Relaxed structures: amorphous Hf51Al23Sc18Zr8 oxide

A learned potential made each cell by melting and quenching, and DFT then relaxed it at 0 K.

A cell of the glass, with its volume free (Al8Hf18O63Sc6Zr3), relaxed in r2SCAN+rVV10:
98
Lattice="10.5544 0 0 0 10.5544 0 0 0 10.5544" pbc="T T T"
O 0.641 4.804 0.12
O 2.636 9.86 0.164
O 4.515 4.626 0.381
Al 0.963 3.076 0.471
O 2.125 7.026 0.587
Al 7.802 6.22 0.784
Zr 4.264 6.707 0.957
O 6.329 7.2 0.991
Hf 0.061 6.599 1.066
O 0.318 8.68 1.149
O 7.439 2.378 1.15
O 9.013 4.961 1.154
O 10.13 2.226 1.318
O 5.592 10.073 1.336
Hf 7.43 9.044 1.491
O 2.237 2.875 1.668
O 8.7 0.048 1.79
Al 3.722 3.819 1.824
O 5.114 2.759 1.894
O 8.69 7.447 1.972
Hf 2.008 9.148 2.224
O 3.907 8.281 2.324
O 3.357 5.466 2.36
O 3.323 0.153 2.701
Al 9.836 1.084 2.769
O 0.807 0.186 2.899
Sc 9.634 4.117 2.919
O 0.081 5.9 2.913
Hf 6.619 2.37 3.117
Al 4.838 9.774 3.114
Zr 2.161 1.685 3.421
O 7.663 4.068 3.354
O 6.501 8.859 3.452
O 0.199 2.491 3.815
O 3.389 3.459 3.846
O 1.254 8.181 3.85
O 5.843 0.63 3.935
O 8.446 1.408 4.01
Al 3.157 5.19 4.054
Zr 9.605 7.121 4.215
O 7.66 6.608 4.483
O 9.132 9.2 4.561
O 4.16 6.481 4.653
O 5.796 3.346 4.792
O 1.745 5.692 4.918
Hf 7.426 10.297 4.926
O 9.452 4.664 4.976
Hf 5.875 7.478 4.996
O 4.226 9.027 4.969
O 3.164 1.292 5.104
Hf 2.571 7.735 5.329
Al 4.225 2.731 5.404
Hf 7.39 4.662 5.37
Sc 9.628 2.574 5.602
O 10.258 7.315 6.107
Sc 10.481 9.474 6.13
O 6.613 8.841 6.19
O 1.959 9.387 6.347
O 3.197 3.747 6.433
O 6.058 5.91 6.353
O 10.266 0.854 6.46
O 7.833 3.079 6.541
Sc 3.66 10.548 6.57
O 7.243 0.599 6.753
Hf 1.534 4.916 6.75
O 4.886 1.824 6.91
O 0.442 3.243 6.92
O 2.523 6.799 7.111
Al 6.591 2.183 7.489
O 9.079 9.193 7.592
O 2.493 1.096 7.803
O 8.283 5.404 7.809
Hf 9.341 7.221 8.005
Hf 7.086 9.554 8.139
Hf 0.553 1.665 8.178
O 0.211 5.587 8.241
Hf 3.539 2.884 8.369
O 5.553 3.717 8.427
Sc 6.251 5.829 8.361
O 7.207 7.601 8.481
O 5.03 9.92 8.505
O 2.631 4.673 8.603
O 0.705 7.942 8.806
Hf 2.255 6.539 9.103
O 7.071 1.761 9.197
O 9.577 2.732 9.316
O 10.24 0.354 9.494
Hf 9.318 4.665 9.483
O 4.218 6.95 9.496
O 1.748 2.503 9.595
O 4.426 1.883 9.999
Sc 0.833 9.434 9.984
O 7.167 4.948 10.128
O 9.156 6.779 10.087
O 7.647 9.849 10.139
Hf 4.446 10.507 10.304
Hf 8.613 1.199 10.496
Hf 5.998 3.22 10.483

A cell of the glass, with its volume free (Al8Hf18O63Sc6Zr3), relaxed in r2SCAN+rVV10:
98
Lattice="10.4224 0 0 0 10.4224 0 0 0 10.4224" pbc="T T T"
Sc 0.85 10.037 0.139
O 8.586 3.218 0.178
Sc 5.912 6.804 0.153
Al 4.3 9.951 0.214
O 3.596 4.022 0.346
O 4.359 8.017 0.565
O 7.173 8.24 0.715
Zr 7.538 10.238 0.68
O 1.137 1.155 1.244
O 8.753 5.789 1.212
O 5.619 0.011 1.326
O 1.019 3.566 1.253
O 2.92 9.9 1.271
Sc 9.838 2.087 1.429
O 2.124 5.856 1.409
O 5.835 2.957 1.547
Hf 2.605 7.816 1.558
Hf 7.406 4.172 1.83
Hf 0.239 5.354 1.983
O 6.383 6.035 2.075
O 7.792 1.335 2.206
Sc 2.935 3.82 2.285
O 8.644 9.36 2.331
Hf 8.095 7.398 2.351
O 0.999 9.06 2.361
O 3.652 1.949 2.457
O 9.364 3.765 2.688
Hf 5.551 1.397 2.871
Hf 2.01 0.458 2.951
O 10.003 6.974 3.211
O 10.316 1.167 3.337
O 3.937 5.074 3.559
O 2.401 7.356 3.565
O 6.901 4.14 3.741
O 1.203 4.654 3.722
O 5.215 7.896 3.758
Hf 8.616 0.181 3.97
Al 0.826 8.21 3.973
O 6.61 10.371 4.132
O 3.992 0.197 4.168
O 1.925 2.189 4.201
Zr 5.665 6.002 4.176
O 7.628 6.898 4.203
Hf 0.002 3.008 4.374
Al 5.225 9.383 4.596
O 5.45 2.328 4.805
O 1.486 9.693 4.797
O 8.614 2.076 4.872
Hf 2.492 5.825 4.874
O 9.488 9.075 5.155
Hf 3.528 1.947 5.43
O 9.1 4.673 5.442
Hf 9.128 6.771 5.513
O 0.792 6.986 5.519
Hf 7.104 3.249 5.566
O 3.167 3.959 5.908
O 4.014 6.68 5.919
O 6.214 5.041 5.971
O 0.538 3.16 6.332
O 5.301 9.27 6.385
O 2.121 0.942 6.687
Hf 0.707 9.74 6.657
O 7.695 7.261 6.791
O 7.264 1.574 7.02
Al 9.761 4.2 7.06
O 4.465 1.49 7.26
O 9.93 0.9 7.396
Hf 4.084 8.006 7.425
O 2.109 8.394 7.5
Al 3.372 4.242 7.605
Al 0.956 2.018 7.713
O 9.921 5.802 7.726
Hf 6.004 0.264 7.786
O 8.07 3.897 7.808
Sc 6.443 5.537 7.856
O 9.976 8.461 8.021
O 4.987 4.09 8.235
Al 8.24 8.094 8.223
O 2.402 5.58 8.293
O 2.471 2.879 8.409
Al 3.178 1.015 8.467
O 5.191 6.909 8.596
Hf 0.964 7.021 8.6
Hf 8.574 1.848 8.685
O 10.29 3.217 8.711
O 7.416 9.544 8.753
O 4.295 9.696 8.78
O 1.525 0.495 8.932
O 7.819 6.685 9.215
O 6.728 1.425 9.557
Hf 8.846 4.997 9.599
Sc 1.773 4.186 9.939
O 4.078 1.319 9.993
Zr 5.18 3.037 10.027
O 0.274 5.642 10.133
O 6.627 4.754 10.16
O 9.325 0.612 10.28
O 1.407 8.05 10.268

A cell of the glass, with its volume free (Al9Hf18O64Sc7Zr2), relaxed in r2SCAN+rVV10:
100
Lattice="10.6261 0 0 0 10.6261 0 0 0 10.6261" pbc="T T T"
O 10.19 1.443 0.182
O 7.615 2.792 0.338
Hf 3.589 3.786 0.401
O 1.814 2.654 0.664
Sc 9.671 5.752 0.997
Hf 3.512 6.951 1.039
O 5.582 7.194 0.995
Al 0.501 8.422 0.994
Hf 4.341 0.419 1.095
Hf 8.086 0.847 1.223
O 2.549 5.253 1.179
O 7.62 5.511 1.394
Al 6.966 3.889 1.525
O 4.277 2.353 1.628
O 5.287 4.52 1.677
O 2.082 8.178 1.782
O 9.835 7.539 1.913
O 2.525 0.256 2.017
O 6.25 0.796 1.997
Hf 0.805 1.189 1.953
O 0.131 9.878 2.316
O 10.501 4.671 2.397
O 4.608 9.522 2.412
O 8.019 9.727 2.421
O 9.304 1.623 2.715
Sc 6.047 6.436 2.782
O 4.012 6.847 3.037
O 7.041 3.328 3.165
Sc 2.779 9.337 3.409
O 1.385 2.28 3.51
Hf 9.451 8.719 3.462
Hf 6.29 9.955 3.526
Hf 4.859 3.38 3.554
Hf 1.061 4.243 3.833
O 3.135 4.344 3.915
O 4.034 1.627 4.149
O 6.254 7.941 4.073
Hf 8.369 2.432 4.323
O 8.751 6.916 4.411
O 5.483 5.296 4.512
O 6.914 1.041 4.729
Hf 3.535 6.204 4.847
O 1.803 0.092 4.915
O 9.972 3.746 4.922
O 8.092 9.378 4.916
Al 2.459 1.7 4.956
O 2.558 8.027 4.972
O 1.352 5.861 5.117
O 4.854 10.089 5.126
O 0.042 8.795 5.183
O 5.438 3.007 5.531
Al 7.344 7.817 5.495
O 9.683 1.029 5.711
Al 5.105 1.25 5.665
Hf 9.085 5.483 5.796
O 1.552 2.949 5.931
O 7.832 3.713 5.934
Al 1.043 7.481 5.936
Al 0.403 10.363 5.87
Sc 7.763 0.032 6.414
O 7.316 6.262 6.4
Al 4.787 8.927 6.447
Hf 6.043 4.631 6.513
O 4.423 7.195 6.543
O 3.563 1.596 6.713
O 6.538 8.893 6.783
Hf 10.359 2.663 6.888
O 3.959 4.845 6.886
O 10.2 6.776 6.896
O 6.069 0.836 7.294
Sc 2.736 3.368 7.584
O 9.701 4.41 7.575
O 1.803 7.657 7.616
O 0.722 10.368 7.624
O 3.873 9.692 7.743
O 8.658 9.746 7.917
O 9.05 1.887 8.307
Zr 3.441 6.441 8.276
Hf 4.422 0.939 8.54
O 1.02 2.452 8.466
O 6.571 4.469 8.528
O 1.877 5.109 8.512
Hf 0 5.972 8.758
Hf 2.162 9.346 8.872
Sc 6.863 9.482 8.954
Hf 9.865 0.111 9.14
Sc 8.342 3.711 9.15
O 6.14 7.691 9.058
O 3.889 2.802 9.204
O 8.556 5.92 9.579
O 3.134 7.852 9.82
O 3.083 0.204 9.945
O 4.393 5.519 9.899
O 5.642 0.17 9.997
Al 0.551 2.808 10.127
O 10.232 4.254 10.111
Zr 6.501 6.134 10.057
O 0.569 9.545 10.182
O 8.307 10.192 10.34
O 0.363 6.975 10.409

A cell of the glass, with its volume free (Al8Hf18O63Sc6Zr3), relaxed in r2SCAN+rVV10:
98
Lattice="10.4776 0 0 0 10.4776 0 0 0 10.4776" pbc="T T T"
O 1.073 3.247 0.159
Hf 6.909 6.106 0.211
O 0.384 7.031 0.152
Hf 4.23 0.967 0.257
O 9.871 1.341 0.3
O 6.063 1.716 0.341
Hf 4.105 4.824 0.382
O 8.832 5.459 0.528
O 6.136 4.322 0.63
Al 2.085 6.993 0.587
O 2.184 0.828 0.948
Sc 8.64 0.029 1.178
O 5.007 6.358 1.231
O 3.954 2.973 1.502
O 2.423 5.301 1.485
Al 2.411 9.55 1.637
Al 6.468 2.897 1.657
Hf 9.446 7.198 1.706
O 4.215 9.886 1.677
Sc 1.914 2.799 1.847
O 8.242 3.048 1.805
O 9.916 9.115 1.869
Hf 5.51 8.35 1.966
O 7.347 6.961 2.136
O 2.532 7.78 2.164
O 6.942 9.743 2.234
O 0.334 6.311 2.887
O 8.978 0.804 3.093
O 5.841 1.783 3.05
O 1.613 10.068 3.143
O 0.558 3.302 3.253
O 5.797 4.171 3.265
Al 4.404 2.994 3.396
Hf 2.33 6.131 3.419
Hf 9.107 2.94 3.576
O 5.057 7.162 3.591
Hf 6.67 5.808 3.731
O 2.975 1.956 3.839
O 3.153 4.32 3.923
O 8.587 5 3.899
Sc 10.192 9.699 3.882
Hf 7.05 0.357 4.099
O 9.2 7.756 4.114
Al 9.933 6.103 4.503
O 6.585 8.906 4.737
Hf 2.412 0.251 4.839
O 8.029 2.086 5.011
O 1.069 5.465 5.049
Hf 1.59 3.351 5.094
O 2.999 7.067 5.122
O 0.74 1.421 5.244
O 4.027 9.651 5.297
Hf 4.842 7.853 5.548
O 8.813 10.052 5.459
O 1.041 9.305 5.563
O 5.859 0.84 5.671
O 6.542 6.515 5.666
Hf 8.138 8.155 5.834
O 10.044 3.478 5.895
O 9.299 6.317 6.204
O 5.036 3.808 6.315
Sc 6.666 2.538 6.425
O 3.171 1.45 6.538
Zr 9.714 1.373 6.786
Sc 2.246 6.179 6.752
O 2.274 4.153 6.905
Al 9.211 4.674 6.919
O 7.541 4.264 6.957
Hf 4.651 0.148 7.144
O 4.223 6.804 7.339
O 5.866 8.84 7.327
Al 1.255 9.126 7.281
Sc 5.925 5.364 7.409
O 7.923 1.33 7.592
O 2.99 9.279 7.636
Hf 3.775 3.092 7.732
O 0.962 7.458 7.829
O 8.718 8.413 7.785
O 0.431 0.004 8.033
O 5.509 1.827 8.102
O 10.392 2.474 8.377
O 9.832 5.035 8.545
O 7.068 6.459 8.719
O 4.639 4.468 8.915
Hf 9.743 6.968 8.932
Hf 7.116 8.83 8.997
Hf 3.905 8.175 9.065
Al 7.015 1.614 9.196
O 3.071 1.906 9.294
O 4.773 10.137 9.276
O 7.84 3.113 9.47
Zr 1.014 1.303 9.608
O 7.633 0.033 9.808
O 3.139 6.406 9.763
Zr 9.485 3.593 10.233
O 5.743 8.079 10.333
O 8.437 7.92 10.358
O 2.463 8.788 10.398

A cell of the glass, with its volume free (Al8Hf18O63Sc6Zr3), relaxed in r2SCAN+rVV10:
98
Lattice="10.5336 0 0 0 10.5336 0 0 0 10.5336" pbc="T T T"
Al 9.36 8.652 0.02
Al 4.202 6.43 0.206
O 0.162 2.259 0.536
O 8.214 3.921 0.499
Al 7.007 2.55 0.568
O 1.798 0.214 0.686
O 9.937 10.203 0.715
O 7.162 6.284 0.902
Hf 1.05 6.427 0.946
O 4.614 8.017 0.945
Zr 2.819 1.874 1.044
O 8.006 8.692 1.075
O 4.78 5.107 1.238
O 5.802 10.08 1.507
Sc 8.06 0.102 1.7
O 1.29 8.308 1.725
O 2.019 3.836 1.87
Al 0.469 3.039 2.123
O 7.086 1.934 2.222
Hf 8.288 5.139 2.181
Hf 6.401 8.105 2.173
O 10.03 6.166 2.307
O 2.692 6.264 2.326
O 4.214 2.289 2.422
Hf 0.678 10.134 2.469
O 1.285 1.653 2.833
Hf 3.731 4.573 2.797
O 9.596 3.628 2.887
Sc 3.086 8.216 2.864
Sc 5.594 0.833 3.127
O 2.49 10.142 3.323
O 9.315 0.734 3.368
O 7.691 6.831 3.427
O 7.216 9.612 3.429
O 7.148 4.229 3.553
O 5.004 8.188 3.648
O 10.079 8.932 3.727
Sc 8.307 2.481 4.024
Hf 9.728 7.014 4.244
O 4.775 5.609 4.403
Zr 2.475 1.5 4.541
O 4.394 0.774 4.73
O 3.406 3.411 4.668
O 2.758 7.802 4.812
O 6.948 1.164 4.89
O 0.748 5.989 4.867
Hf 6.876 5.69 5.012
Zr 8.564 9.884 4.974
Al 4.517 7.703 5.309
O 0.89 2.607 5.452
O 8.815 5.559 5.467
O 9.227 8.132 5.931
O 8.858 2.989 6.01
O 6.178 7.272 6.024
O 1.82 0.328 6.085
Sc 10.521 4.425 6.102
Hf 4.108 4.601 6.129
Hf 5.578 0.453 6.286
O 6.202 4.232 6.347
Hf 1.865 6.854 6.35
O 4.497 9.169 6.508
O 9.261 0.383 6.589
O 2.151 4.795 6.686
O 3.89 6.619 6.754
O 7.047 9.677 6.82
Hf 0.341 1.433 7.029
Al 7.483 3.241 7.062
O 4.059 1.069 7.506
O 1.397 8.402 7.484
O 0.281 5.958 7.591
O 6.598 1.789 7.683
Hf 2.747 9.836 7.722
Sc 9.555 7.471 7.891
O 0.495 3.324 8.011
Hf 5.764 8.019 7.96
O 4.032 4.052 8.081
O 7.602 6.897 8.442
Hf 7.942 0.183 8.477
O 8.155 4.118 8.45
O 1.406 0.525 8.638
Hf 2.026 4.572 8.781
O 9.654 1.412 8.898
O 9.175 9.23 8.9
Hf 4.595 2.345 8.961
O 3.987 8.961 9.06
O 5.259 6.429 9.285
O 6.374 9.525 9.263
Hf 9.706 3.378 9.607
Hf 6.928 5.398 9.67
O 2.786 2.946 9.844
O 5.963 3.425 9.996
O 2.604 6.118 10.034
Al 0.413 0.686 10.128
O 0.452 4.742 10.242
O 10.287 7.275 10.153
O 4.353 0.916 10.39
O 7.622 1.106 10.356
Al 4.962 9.698 10.442

A cell of the glass, with its volume free (Al7Hf18O63Sc7Zr3), relaxed in r2SCAN+rVV10:
98
Lattice="10.5631 0 0 0 10.5631 0 0 0 10.5631" pbc="T T T"
O 10.421 5.214 0.063
Hf 5.674 0.997 0.241
O 7.342 5.601 0.266
Hf 6.718 7.488 0.289
Al 1.26 6.337 0.4
Sc 3.885 9.114 0.404
O 4.34 4.881 0.583
O 7.451 0.258 0.891
Al 0.898 0.727 0.87
O 2.119 10.021 0.914
O 2.593 7.554 1.01
O 9.543 2.604 1.28
Hf 2.827 3.376 1.315
Hf 6.282 4.191 1.257
O 10.272 10.06 1.349
O 5.099 7.648 1.43
O 8.296 8.147 1.392
O 4.694 2.504 1.612
O 0.271 7.269 1.645
O 2.058 5.227 1.795
O 4.927 10.315 1.762
O 1.609 1.856 1.998
Hf 1.326 8.859 2.34
Hf 3.762 6.425 2.36
Zr 8.408 10.093 2.412
O 8.417 4.92 2.639
O 5.429 5.27 2.83
O 6.812 3.05 2.92
Zr 9.302 6.733 2.866
Hf 9.072 3.047 3.133
O 3.168 8.509 3.349
O 3.04 3.497 3.418
O 9.87 8.699 3.543
O 8.854 1.106 3.677
O 6.991 9.54 3.715
Zr 4.966 9.998 3.739
Hf 4.922 2.654 3.793
O 0.363 3.185 3.92
O 7.606 6.978 3.881
O 1.206 10.192 3.918
O 3.601 1.035 3.976
Hf 1.685 1.574 4.255
Sc 6.942 5.095 4.26
O 3.062 6.145 4.294
O 10.556 5.917 4.384
Hf 1.695 4.66 4.551
O 5.926 1.139 4.757
O 5.214 8.274 4.862
O 8.288 3.496 5.113
O 5.26 4.064 5.224
Sc 7.805 1.303 5.448
Hf 3.309 7.908 5.414
Hf 10.377 9.414 5.371
Hf 7.283 8.232 5.471
O 2.251 3.032 5.742
O 8.458 10.021 5.831
O 0.34 0.792 5.937
O 9.267 7.747 5.967
O 6.783 6.2 6.099
Al 10.49 6.459 6.126
O 1.217 7.887 6.158
O 3.436 9.731 6.319
O 1.375 5.282 6.525
Hf 5.415 5.044 6.932
Sc 8.85 3.856 7.041
O 4.119 6.907 6.966
O 6.379 8.802 7.317
O 8.518 1.825 7.382
O 9.555 5.68 7.461
O 6.745 3.751 7.588
Hf 2.038 3.611 7.695
Hf 10.43 0.942 7.925
O 2.103 1.626 7.869
O 0.082 3.1 7.975
Hf 3.004 10.501 8.101
O 3.931 4.279 8.188
Al 5.049 7.963 8.216
O 1.134 9.736 8.235
Sc 1.717 7.659 8.291
Al 7.215 9.742 8.613
O 8.989 10.124 8.701
Al 7.275 2.511 8.758
O 6.582 0.85 8.854
O 3.467 8.569 8.904
O 5.389 6.457 9.123
O 8.616 3.743 9.236
Sc 9.006 5.946 9.365
O 2.321 6.047 9.439
O 8.116 7.81 9.352
Al 3.963 5.451 9.527
O 0.229 7.462 9.587
O 3.998 0.456 9.816
O 5.87 9.046 9.768
O 0.258 1.243 9.912
O 1.907 3.406 10.073
Hf 10.346 3.275 10.176
Sc 9.628 8.935 10.177
O 6.394 2.861 10.307
